Relaxed structures: Fm-3m Rh(110) on R-3m NaInSe2(10-14)

3 cells of Rh(110) on 1 of NaInSe2(10-14), with [001] along [1-210]; the film is strained by +4.9% and +3.0% in the plane and −1.9% along its normal. The learned potential PET-MAD placed the film on the substrate, for up to three pairs of terminations. DFT then relaxed up to 6 Å on each side of the interface, with the rest of the substrate held and the rest of the film rigid, and the same atoms of each slab alone.

The interface (In8Na8Rh27Se16), relaxed in r2SCAN+rVV10:
59
Lattice="3.9795 0 0 0 8.2879 0 0 0 46.08" pbc="T T F"
Se 0.006 5.413 6.657
Na 1.995 3.137 6.87
Se 3.978 0.827 6.985
In 1.994 7.156 7.154
In 0.001 0.967 9.748
Na 0 5.081 9.689
Se 1.989 7.309 9.804
Se 1.99 2.865 9.854
Se 0 0.954 12.535
In 1.99 2.878 12.634
Na 1.99 7.022 12.634
Se 0 4.801 12.733
Se 1.99 2.865 15.404
Na 0 0.645 15.502
In 0 4.789 15.502
Se 1.99 6.712 15.601
Se 0 4.776 18.272
Na 1.99 2.556 18.371
In 1.99 6.699 18.371
Se 0 0.335 18.47
Se 1.99 6.687 21.14
In 0 0.322 21.239
Na 0 4.466 21.239
Se 1.99 2.246 21.338
Se 0 0.288 24.005
Na 1.989 6.289 23.96
In 1.989 2.222 24.104
Se 3.978 4.033 24.425
Se 1.988 6.246 26.715
Na 3.978 8.26 27.025
Se 1.988 2.07 27.098
In 3.977 4.484 27.437
Rh 1.986 3.576 29.06
Rh 1.987 6.431 29.142
Rh 1.987 0.851 29.166
Rh 3.976 2.232 30.41
Rh 3.977 5.006 30.358
Rh 3.976 7.776 30.363
Rh 1.987 0.834 31.705
Rh 1.987 3.635 31.653
Rh 1.987 6.378 31.684
Rh 3.978 2.236 33.015
Rh 3.978 4.994 33.008
Rh 3.978 7.755 33.018
Rh 1.986 0.853 34.339
Rh 1.986 3.616 34.339
Rh 1.986 6.378 34.339
Rh 3.975 2.234 35.616
Rh 3.975 4.997 35.616
Rh 3.975 7.759 35.616
Rh 1.996 0.857 36.959
Rh 1.996 3.62 36.959
Rh 1.996 6.382 36.959
Rh 0.001 2.231 38.31
Rh 0.001 4.994 38.31
Rh 0.001 7.757 38.31
Rh 1.991 0.848 39.446
Rh 1.991 3.611 39.446
Rh 1.991 6.373 39.446

The strained slab of Fm-3m Rh(110) alone (Rh27), relaxed in r2SCAN+rVV10:
27
Lattice="3.9795 0 0 0 8.2879 0 0 0 24" pbc="T T F"
Rh 1.983 0.873 6.882
Rh 1.983 3.635 6.882
Rh 1.983 6.399 6.882
Rh 3.972 2.255 8.032
Rh 3.972 5.017 8.033
Rh 3.972 7.78 8.033
Rh 1.983 0.875 9.375
Rh 1.983 3.638 9.375
Rh 1.983 6.4 9.375
Rh 3.974 2.256 10.688
Rh 3.974 5.018 10.688
Rh 3.974 7.781 10.688
Rh 1.981 0.874 12.007
Rh 1.981 3.636 12.007
Rh 1.981 6.399 12.007
Rh 3.97 2.255 13.285
Rh 3.97 5.017 13.285
Rh 3.97 7.78 13.285
Rh 1.991 0.878 14.628
Rh 1.991 3.64 14.628
Rh 1.991 6.403 14.628
Rh 3.976 2.252 15.979
Rh 3.976 5.015 15.979
Rh 3.976 7.777 15.979
Rh 1.986 0.868 17.115
Rh 1.986 3.631 17.115
Rh 1.986 6.394 17.115
